Relaxed point defects in PdIn (Pm-3m)

Each is one defect in a periodic cell, named by the atoms that it adds and removes. Nearby atoms may have rearranged, and its site needn't be the most stable one. Unless it was free, the lattice is the bulk crystal's, which may come from another functional.

One Pd vacancy (In27Pd26), relaxed in PBEsol:
53
Lattice="9.7412 0 0 0 9.7412 0 0 0 9.7412" pbc="T T T"
Pd 3.293 0 0
Pd 6.448 0 0
Pd 3.207 3.207 0
Pd 6.535 3.207 0
Pd 0 3.293 0
Pd 0 6.448 0
Pd 3.207 6.535 0
Pd 6.535 6.535 0
In 1.58 1.58 1.58
In 4.871 1.641 1.641
In 8.161 1.58 1.58
In 1.641 4.871 1.641
In 4.871 4.871 1.582
In 8.1 4.871 1.641
In 4.871 8.1 1.641
In 1.58 8.161 1.58
In 8.161 8.161 1.58
Pd 3.207 0 3.207
Pd 6.535 0 3.207
Pd 0 3.207 3.207
Pd 0 6.535 3.207
Pd 0 0 3.293
Pd 3.26 3.26 3.26
Pd 6.481 3.26 3.26
Pd 3.26 6.481 3.26
Pd 6.481 6.481 3.26
In 1.641 1.641 4.871
In 4.871 1.582 4.871
In 8.1 1.641 4.871
In 1.582 4.871 4.871
In 4.871 4.871 4.871
In 8.159 4.871 4.871
In 1.641 8.1 4.871
In 8.1 8.1 4.871
In 4.871 8.159 4.871
Pd 0 0 6.448
Pd 3.207 0 6.535
Pd 6.535 0 6.535
Pd 0 3.207 6.535
Pd 3.26 3.26 6.481
Pd 6.481 3.26 6.481
Pd 0 6.535 6.535
Pd 3.26 6.481 6.481
Pd 6.481 6.481 6.481
In 4.871 1.641 8.1
In 1.641 4.871 8.1
In 8.1 4.871 8.1
In 4.871 8.1 8.1
In 1.58 1.58 8.161
In 8.161 1.58 8.161
In 4.871 4.871 8.159
In 1.58 8.161 8.161
In 8.161 8.161 8.161

One In vacancy (In26Pd27), relaxed in PBEsol:
53
Lattice="9.7412 0 0 0 9.7412 0 0 0 9.7412" pbc="T T T"
Pd 6.462 0.041 0.041
Pd 0.041 6.461 0.041
Pd 6.503 3.096 0.104
Pd 3.096 6.503 0.104
In 8.415 1.524 1.525
In 1.525 8.415 1.525
Pd 1.612 1.612 1.612
In 4.634 1.632 1.632
In 1.632 4.634 1.632
In 4.872 4.872 1.554
In 8.077 4.868 1.618
In 4.868 8.077 1.618
In 8.127 8.127 1.604
Pd 6.503 0.104 3.096
Pd 0.104 6.503 3.096
Pd 6.454 3.207 3.207
Pd 3.207 6.454 3.207
Pd 6.455 6.454 3.235
Pd 9.605 3.292 3.292
Pd 3.292 9.605 3.292
Pd 3.371 3.371 3.371
Pd 9.651 9.651 3.362
In 1.632 1.632 4.634
In 4.872 1.554 4.872
In 8.077 1.618 4.868
In 1.554 4.872 4.872
In 4.904 4.904 4.904
In 8.138 4.888 4.889
In 1.618 8.077 4.868
In 4.889 8.138 4.889
In 8.079 8.079 4.852
Pd 0.041 0.041 6.462
Pd 3.096 0.104 6.503
Pd 0.104 3.096 6.503
Pd 3.207 3.207 6.454
Pd 6.455 3.235 6.455
Pd 3.235 6.454 6.455
Pd 6.517 6.517 6.517
Pd 9.701 6.553 6.553
Pd 6.553 9.701 6.553
In 4.868 1.618 8.077
In 8.127 1.604 8.127
In 1.618 4.868 8.077
In 4.889 4.888 8.138
In 8.079 4.852 8.079
In 1.604 8.127 8.127
In 4.852 8.079 8.079
In 8.212 8.212 8.212
In 1.525 1.524 8.415
Pd 3.292 3.292 9.605
Pd 9.651 3.362 9.651
Pd 6.553 6.553 9.701
Pd 3.362 9.651 9.651
